Relaxed structures: Fm-3m Cu(111) on P63mc CdBr2(0001) [4H polytype]

7 cells of Cu(111) on 3 of CdBr2(0001), with [2-31] along [1-100]; the film is strained by +3.5% and +3.5% in the plane and −2.3% along its normal. The learned potential PET-MAD placed the film on the substrate, for up to three pairs of terminations. DFT then relaxed up to 6 Å on each side of the interface, with the rest of the substrate held and the rest of the film rigid, and the same atoms of each slab alone.

The interface (Br24Cd12Cu42), relaxed in r2SCAN+rVV10:
78
Lattice="0 6.9108 0 -5.9849 -3.4554 0 0 0 48" pbc="T T F"
Br -3.99 2.3 6.699
Br 0 2.299 6.699
Br -1.995 5.755 6.699
Cd -5.984 1.148 8.26
Cd -1.994 1.148 8.26
Cd -3.989 4.603 8.26
Br -3.99 -0.004 9.821
Br -1.995 3.451 9.821
Br 0 6.907 9.821
Br -3.99 -2.304 12.963
Br -1.995 1.152 12.963
Br 0 4.607 12.963
Cd -1.995 -1.152 14.534
Cd -3.99 2.304 14.534
Cd 0 2.304 14.534
Br -3.99 0 16.104
Br 0 0 16.104
Br -1.995 3.455 16.104
Br -1.995 -1.152 19.269
Br -3.99 2.304 19.269
Br 0 2.304 19.269
Cd -3.99 -2.304 20.84
Cd -1.995 1.152 20.84
Cd 0 4.607 20.84
Br -3.99 0 22.41
Br 0 0 22.41
Br -1.995 3.455 22.41
Br -3.982 4.607 25.444
Br -5.973 1.154 25.452
Br -1.99 1.156 25.457
Cd -5.974 -1.15 26.999
Cd -3.982 2.309 27.009
Cd -1.987 5.758 26.996
Br -3.983 -0.015 28.601
Br -5.97 3.463 28.596
Br -1.991 3.468 28.598
Cu -4.132 -0.621 31.398
Cu -4.989 3.814 31.422
Cu -2.416 4.309 31.416
Cu -1.57 -0.134 31.451
Cu -5.842 1.349 31.46
Cu -3.277 1.847 31.46
Cu -0.707 2.332 31.457
Cu -3.841 -2.103 33.383
Cu -5.538 -0.137 33.408
Cu -2.991 0.358 33.41
Cu -0.421 0.851 33.415
Cu -4.697 2.346 33.414
Cu -2.129 2.834 33.418
Cu -1.283 5.29 33.41
Cu -5.252 -1.616 35.402
Cu -2.695 -1.123 35.402
Cu -4.401 0.858 35.404
Cu -1.838 1.347 35.406
Cu -3.547 3.33 35.403
Cu -0.975 3.814 35.404
Cu -0.131 6.282 35.404
Cu -4.113 -0.621 37.408
Cu -1.548 -0.127 37.408
Cu -5.823 1.354 37.408
Cu -3.258 1.848 37.408
Cu -0.693 2.341 37.408
Cu -4.968 3.822 37.408
Cu -2.403 4.316 37.408
Cu -3.822 -2.101 39.398
Cu -5.532 -0.127 39.398
Cu -2.967 0.367 39.398
Cu -0.402 0.861 39.398
Cu -4.677 2.342 39.398
Cu -2.112 2.835 39.398
Cu -1.257 5.303 39.398
Cu -5.248 -1.607 41.373
Cu -2.683 -1.114 41.373
Cu -4.393 0.861 41.373
Cu -1.828 1.354 41.373
Cu -3.538 3.329 41.373
Cu -0.973 3.822 41.373
Cu -0.118 6.291 41.373

The strained slab of Fm-3m Cu(111) alone (Cu42), relaxed in r2SCAN+rVV10:
42
Lattice="0 6.9108 0 -5.9849 -3.4554 0 0 0 23.04" pbc="T T F"
Cu -4.121 -0.628 6.561
Cu -1.556 -0.135 6.561
Cu -5.831 1.346 6.561
Cu -3.266 1.841 6.561
Cu -0.701 2.333 6.561
Cu -4.977 3.814 6.561
Cu -2.411 4.307 6.561
Cu -3.837 -2.108 8.536
Cu -5.546 -0.134 8.536
Cu -2.982 0.36 8.536
Cu -0.417 0.853 8.536
Cu -4.692 2.335 8.536
Cu -2.126 2.828 8.535
Cu -1.272 5.296 8.536
Cu -5.262 -1.613 10.526
Cu -2.698 -1.119 10.526
Cu -4.408 0.856 10.527
Cu -1.843 1.349 10.527
Cu -3.552 3.324 10.526
Cu -0.987 3.817 10.526
Cu -0.133 6.285 10.526
Cu -4.123 -0.624 12.515
Cu -1.558 -0.13 12.515
Cu -5.833 1.351 12.515
Cu -3.268 1.844 12.515
Cu -0.703 2.338 12.515
Cu -4.978 3.819 12.515
Cu -2.413 4.312 12.515
Cu -3.832 -2.104 14.505
Cu -5.542 -0.13 14.505
Cu -2.977 0.364 14.505
Cu -0.412 0.857 14.505
Cu -4.687 2.338 14.505
Cu -2.122 2.832 14.505
Cu -1.267 5.3 14.505
Cu -5.258 -1.611 16.479
Cu -2.693 -1.117 16.479
Cu -4.403 0.857 16.479
Cu -1.838 1.351 16.479
Cu -3.548 3.326 16.479
Cu -0.983 3.819 16.479
Cu -0.128 6.287 16.479
